Relaxed surfaces of SnNaLiMgSe4 (I-4)

Miller indices refer to the conventional cell with roughly a = 6.6 Å, c = 9.9 Å. A slab's termination, or an adsorbate's site, needn't be the most stable one. Unless it was free, the lattice is the bulk crystal's, which may come from another functional.

A (101) slab (3 Li, 3 Mg, 3 Na, 12 Se and 3 Sn atoms), relaxed in r2SCAN+rVV10 with the first 10 atoms held:
24
Lattice="6.5227 0 0 -3.2613 6.0187 0 0 0 30.5357" pbc="T T F"
Na 0 0.717 12.162
Se 1.485 4.589 12.892
Mg 3.261 2.843 13.532
Se 1.777 0.938 14.418
Sn 0 4.968 14.903
Se -1.485 2.981 15.387
Li 0 1.076 16.273
Se 1.484 5.348 16.913
Na 3.261 3.201 17.644
Se 1.485 1.055 18.374
Se 4.909 2.364 7.475
Mg -0.251 0.557 8.506
Se 1.711 4.463 8.91
Sn 3.313 2.583 9.363
Se 1.833 0.57 9.93
Li -0.057 4.561 10.684
Se 4.739 2.86 11.491
Mg -0.044 5.23 18.886
Se -1.48 3.353 20.046
Sn -0.001 1.279 20.428
Se 1.698 5.332 20.809
Li 2.777 3.044 21.078
Na -0.644 5.027 22.395
Se 1.329 1.613 22.518

A (101) slab (6 Li, 6 Mg, 6 Na, 24 Se and 6 Sn atoms), relaxed in r2SCAN+rVV10 with the first 22 atoms held:
48
Lattice="6.5227 0 0 0 12.0373 0 0 0 31.2662" pbc="T T F"
Se 4.746 2.863 12.162
Se 1.484 8.882 12.162
Na 0 0.717 12.892
Na 3.261 6.736 12.892
Se 1.485 4.589 13.623
Se 4.746 10.608 13.623
Mg 3.261 2.843 14.263
Mg 0 8.861 14.263
Se 1.777 0.938 15.148
Se 5.038 6.956 15.148
Sn 0 4.968 15.633
Sn 3.261 10.987 15.633
Se 5.038 2.981 16.117
Se 1.777 8.999 16.117
Li 0 1.076 17.004
Li 3.261 7.094 17.004
Se 1.484 5.348 17.644
Se 4.746 11.366 17.644
Na 3.261 3.201 18.374
Na 0 9.22 18.374
Se 1.485 1.055 19.105
Se 4.746 7.073 19.105
Se 1.131 8.368 8.126
Se 4.672 2.764 8.167
Na 5.982 5.508 8.161
Mg 5.963 1.04 9.463
Se 4.733 10.846 9.707
Se 1.622 4.881 9.883
Mg 2.559 7.291 9.858
Sn 3.145 2.897 10.183
Sn 6.321 8.966 10.174
Se 1.724 0.794 10.466
Se 4.925 6.834 10.565
Li 6.384 4.815 11.746
Li 3.141 10.909 11.7
Mg 6.487 5.367 19.773
Mg 3.214 11.322 19.827
Se 5.051 3.379 20.593
Se 1.816 9.33 20.661
Sn 0.012 1.366 21.209
Sn 3.368 7.382 21.232
Se 1.848 5.366 21.461
Se 4.99 11.458 21.614
Li 2.916 3.14 21.911
Li 6.299 9.35 22.228
Se 4.928 7.431 23.143
Na 6.208 4.655 23.217
Se 1.221 1.979 23.267

A (001) slab (6 Li, 6 Mg, 6 Na, 24 Se and 6 Sn atoms), relaxed in r2SCAN+rVV10 with the first 20 atoms held:
48
Lattice="9.2245 0 0 0 9.2245 0 0 0 29.9954" pbc="T T F"
Mg 2.306 2.306 12.468
Li 6.918 2.306 12.468
Li 2.306 6.918 12.468
Mg 6.918 6.918 12.468
Se 0 2.099 13.59
Se 4.612 2.513 13.59
Se 4.612 6.711 13.59
Se 0 7.125 13.59
Sn 0 0 14.998
Na 4.612 0 14.998
Na 0 4.612 14.998
Sn 4.612 4.612 14.998
Se 2.099 0 16.406
Se 7.125 0 16.406
Se 2.513 4.612 16.406
Se 6.711 4.612 16.406
Li 2.306 2.306 17.527
Mg 6.918 2.306 17.527
Mg 2.306 6.918 17.527
Li 6.918 6.918 17.527
Se 0.12 6.652 8.343
Li 6.918 6.918 8.28
Se 4.493 7.185 8.343
Se 4.62 2.137 8.519
Se 9.217 2.476 8.519
Mg 6.918 2.306 9.46
Sn 0.094 4.653 9.789
Na 4.285 4.756 9.826
Na 0.327 9.08 9.826
Sn 4.518 9.184 9.789
Se 6.772 0.056 11.128
Se 7.064 4.556 11.128
Se 1.994 4.635 11.471
Se 2.618 9.202 11.471
Se 4.6 2.068 18.575
Se 0.012 2.544 18.575
Se 9.123 6.707 18.837
Se 4.714 7.129 18.837
Sn 4.504 0.137 20.231
Na 0.42 0.16 20.163
Sn 0.108 4.475 20.231
Na 4.192 4.452 20.163
Mg 6.918 6.918 20.441
Se 6.839 0.01 21.379
Se 6.997 4.603 21.379
Se 2.698 0.12 21.814
Se 1.914 4.492 21.814
Li 6.918 2.306 22.225

A (112) slab (8 Li, 8 Mg, 8 Na, 32 Se and 8 Sn atoms), relaxed in r2SCAN+rVV10 with the first 16 atoms held:
64
Lattice="9.2245 0 0 0 13.691 0 0 0 28.4935" pbc="T T F"
Se 2.513 3.518 14.227
Se 6.711 3.518 14.226
Se 2.513 10.363 14.227
Se 6.711 10.363 14.226
Se 0 6.589 14.267
Se 0 13.434 14.267
Se 4.612 0.022 14.573
Se 4.612 6.868 14.573
Na 0 2.477 15.175
Sn 4.612 2.477 15.175
Mg 2.306 5.9 15.175
Li 6.918 5.9 15.175
Na 0 9.323 15.175
Sn 4.612 9.323 15.175
Mg 2.306 12.745 15.175
Li 6.918 12.745 15.175
Se 2.529 3.496 7.5
Se 6.928 3.496 7.523
Se 2.279 10.42 7.549
Se 4.754 0.057 7.834
Sn 4.783 9.677 7.819
Se 4.691 7.075 7.982
Sn 4.759 2.555 8.262
Li 6.635 5.73 8.587
Na 0.081 2.229 8.653
Na 0.43 8.806 8.878
Mg 3.1 5.439 8.989
Mg 2.983 12.317 8.981
Li 6.289 12.385 9.231
Se 2.027 0.423 10.607
Se 7.334 7.374 10.616
Se 4.736 10.695 10.562
Se 7.242 0.523 10.734
Se 4.575 3.573 10.738
Se 2.164 7.208 10.678
Se 9.198 10.648 11.147
Se 0.03 3.803 11.2
Li 2.345 2.785 11.737
Mg 6.895 2.928 11.683
Na 4.808 6.405 11.717
Li 2.505 9.754 11.655
Mg 6.844 9.757 11.727
Sn 0.09 6.262 11.784
Sn 0.033 13.088 11.773
Na 4.638 13.355 11.776
Se 7.38 7.092 17.299
Se 7.186 13.565 17.505
Se 2.152 6.568 17.621
Se 4.67 3.177 17.66
Se 4.726 9.559 17.685
Se 2.224 13.548 17.714
Se 0.196 10.145 17.79
Na 4.856 6.287 18.021
Mg 6.989 2.286 18.062
Li 2.294 2.325 18.182
Se 9.213 3.356 18.238
Li 2.36 9.016 18.163
Sn 9.145 5.911 18.635
Sn 0.046 12.507 18.586
Na 4.896 12.217 18.668
Mg 7.745 8.895 19.307
Se 6.741 10.916 20.631
Se 8.784 7.017 20.811
Se 8.632 12.26 21.049
